Relaxed structures from a DFT study of atomic Mo adsorbed on Si-terminated tetragonal MoSi2(112) precovered with 14.5 O per nm²

They can include metastable forms and reference structures, such as a clean host or a free molecule. Learned potentials proposed many of the starting structures, and made any amorphous part.

A slab (Mo25O18Si60), relaxed in rev-vdW-DF2 with the first 48 atoms held:
103
Lattice="12.8556 0 0 -3.222 9.6417 0 0 0 22.5" pbc="T T F"
Si 3.178 3.18 6
Si 9.606 3.18 6
Si -0.039 6.394 6
Si 6.389 6.394 6
Si 3.172 9.608 6
Si 9.6 9.608 6
Si 5.609 2.397 6.673
Si 12.036 2.397 6.673
Si 2.392 5.611 6.673
Si 8.82 5.611 6.673
Si -0.825 8.825 6.673
Si 5.603 8.825 6.673
Mo 1.581 1.583 7.321
Mo 8.009 1.583 7.321
Mo 4.793 4.797 7.321
Mo 11.22 4.797 7.321
Mo 1.576 8.011 7.321
Mo 8.004 8.011 7.321
Si 3.982 0.769 7.968
Si 10.41 0.769 7.968
Si 0.765 3.983 7.968
Si 7.193 3.983 7.968
Si 3.977 7.197 7.968
Si 10.404 7.197 7.968
Si 3.196 3.199 8.641
Si 9.624 3.199 8.641
Si -0.02 6.413 8.641
Si 6.407 6.413 8.641
Si 3.191 9.627 8.641
Si 9.619 9.627 8.641
Mo 5.597 2.385 9.289
Mo 12.024 2.385 9.289
Mo 2.38 5.599 9.289
Mo 8.808 5.599 9.289
Mo -0.836 8.813 9.289
Mo 5.591 8.813 9.289
Si 1.57 1.571 9.937
Si 7.997 1.571 9.937
Si 4.781 4.785 9.937
Si 11.209 4.785 9.937
Si 1.564 7.999 9.937
Si 7.992 7.999 9.937
Si 4 0.787 10.609
Si 10.428 0.787 10.609
Si 0.784 4.001 10.609
Si 7.212 4.001 10.609
Si 3.995 7.215 10.609
Si 10.423 7.215 10.609
Mo 3.191 3.197 11.195
Mo -0.032 6.395 11.171
Mo 6.378 6.431 11.204
Mo 0.013 0.014 11.327
Mo 3.198 9.639 11.265
Mo 9.629 3.175 11.368
Si 8.771 5.615 11.942
Si -0.692 8.675 11.865
Si 12.041 2.377 11.963
Si 2.346 5.571 12.018
Si 5.489 8.747 12.085
Si 5.49 2.406 12.176
Si 8.014 8.04 12.33
Si 1.649 8.049 12.45
Si 1.66 1.773 12.505
Si -1.579 4.899 12.526
Si 4.767 4.945 12.506
Si 7.857 1.806 12.595
Mo 0.768 3.989 13.142
Mo 10.404 7.238 13.098
Mo 10.426 0.626 13.184
Mo 7.039 4.172 13.171
Mo 3.877 7.201 13.229
Mo 4.009 0.641 13.324
Si -1.515 9.471 13.927
Si 9.795 3.127 14.016
O 8.801 1.7 14.128
Mo 8.994 9.105 14.401
O 8.902 7.018 14.631
Si -0.284 2.051 14.68
Si 5.594 8.647 14.656
O 8.821 4.247 14.791
O 3.732 2.466 14.913
Si 1.71 5.476 14.875
O 11.077 2.837 15.048
Si 5.341 3.172 15.003
O 0.045 5.258 15.011
O 5.394 7.019 15.032
O 2.081 7.08 14.959
Si 2.162 3.111 15.114
Si 5.954 0.472 15.224
Si 6.26 5.558 15.244
Si -1.199 6.415 15.164
O 7.019 9.234 15.187
O 4.176 9.279 15.162
Si 0.942 8.418 15.256
Si 8.97 5.708 15.606
O 6.186 1.985 15.805
O 0.971 2.215 15.875
O 2.437 4.528 16.001
O 5.226 4.498 16.002
O -0.307 7.6 15.961
O 10.489 5.795 16.231
O 7.521 5.804 16.361
O 1.827 9.267 16.354

A slab (Mo24O18Si60), relaxed in rev-vdW-DF2 with the first 48 atoms held:
102
Lattice="12.8556 0 0 -3.222 9.6417 0 0 0 22.5" pbc="T T F"
Si 3.178 3.18 6
Si 9.606 3.18 6
Si -0.039 6.394 6
Si 6.389 6.394 6
Si 3.172 9.608 6
Si 9.6 9.608 6
Si 5.609 2.397 6.673
Si 12.036 2.397 6.673
Si 2.392 5.611 6.673
Si 8.82 5.611 6.673
Si -0.825 8.825 6.673
Si 5.603 8.825 6.673
Mo 1.581 1.583 7.321
Mo 8.009 1.583 7.321
Mo 4.793 4.797 7.321
Mo 11.22 4.797 7.321
Mo 1.576 8.011 7.321
Mo 8.004 8.011 7.321
Si 3.982 0.769 7.968
Si 10.41 0.769 7.968
Si 0.765 3.983 7.968
Si 7.193 3.983 7.968
Si 3.977 7.197 7.968
Si 10.404 7.197 7.968
Si 3.196 3.199 8.641
Si 9.624 3.199 8.641
Si -0.02 6.413 8.641
Si 6.407 6.413 8.641
Si 3.191 9.627 8.641
Si 9.619 9.627 8.641
Mo 5.597 2.385 9.289
Mo 12.024 2.385 9.289
Mo 2.38 5.599 9.289
Mo 8.808 5.599 9.289
Mo -0.836 8.813 9.289
Mo 5.591 8.813 9.289
Si 1.57 1.571 9.937
Si 7.997 1.571 9.937
Si 4.781 4.785 9.937
Si 11.209 4.785 9.937
Si 1.564 7.999 9.937
Si 7.992 7.999 9.937
Si 4 0.787 10.609
Si 10.428 0.787 10.609
Si 0.784 4.001 10.609
Si 7.212 4.001 10.609
Si 3.995 7.215 10.609
Si 10.423 7.215 10.609
Mo 3.183 3.199 11.206
Mo -0.038 6.4 11.182
Mo 6.372 6.423 11.201
Mo -3.218 9.633 11.214
Mo 3.216 9.634 11.262
Mo 9.63 3.194 11.37
Si 8.718 5.618 11.893
Si -0.7 8.68 11.877
Si 12.048 2.323 11.95
Si 2.346 5.593 11.993
Si 5.544 8.735 12.085
Si 5.465 2.38 12.198
Si 7.991 8.027 12.356
Si 1.66 1.751 12.475
Si 7.831 1.76 12.539
Si -1.593 4.935 12.533
Si 4.774 4.919 12.519
Si 1.668 8.053 12.47
Mo 0.747 4.022 13.137
Mo 10.304 7.253 13.14
Mo 7.039 4.119 13.185
Mo 3.936 7.178 13.225
Mo 3.978 0.625 13.345
Mo 10.69 0.592 13.345
Si 9.726 3.009 13.939
Si -1.714 9.44 13.884
O 8.823 1.508 13.986
O 8.837 6.734 14.41
Si -0.235 2.216 14.521
Si 5.514 8.595 14.745
O 8.817 4.065 14.848
O 3.69 2.441 14.928
Si 1.701 5.491 14.901
O 10.987 2.425 14.958
Si 5.308 3.137 15.015
O 0.025 5.311 14.959
O 2.065 7.09 15.001
O 6.991 9.155 15.039
Si 2.133 3.1 15.103
O 5.338 6.954 15.081
Si -1.248 6.459 15.165
Si 5.952 0.442 15.319
Si 6.236 5.513 15.26
Si 0.906 8.426 15.278
O 4.192 9.3 15.389
Si 8.947 5.6 15.555
O 6.148 1.978 15.849
O 0.922 2.105 15.777
O 2.349 4.487 16.04
O 5.182 4.464 16.005
O -0.34 7.601 15.981
O 10.459 5.752 16.194
O 7.518 5.734 16.345
O 1.761 9.267 16.409
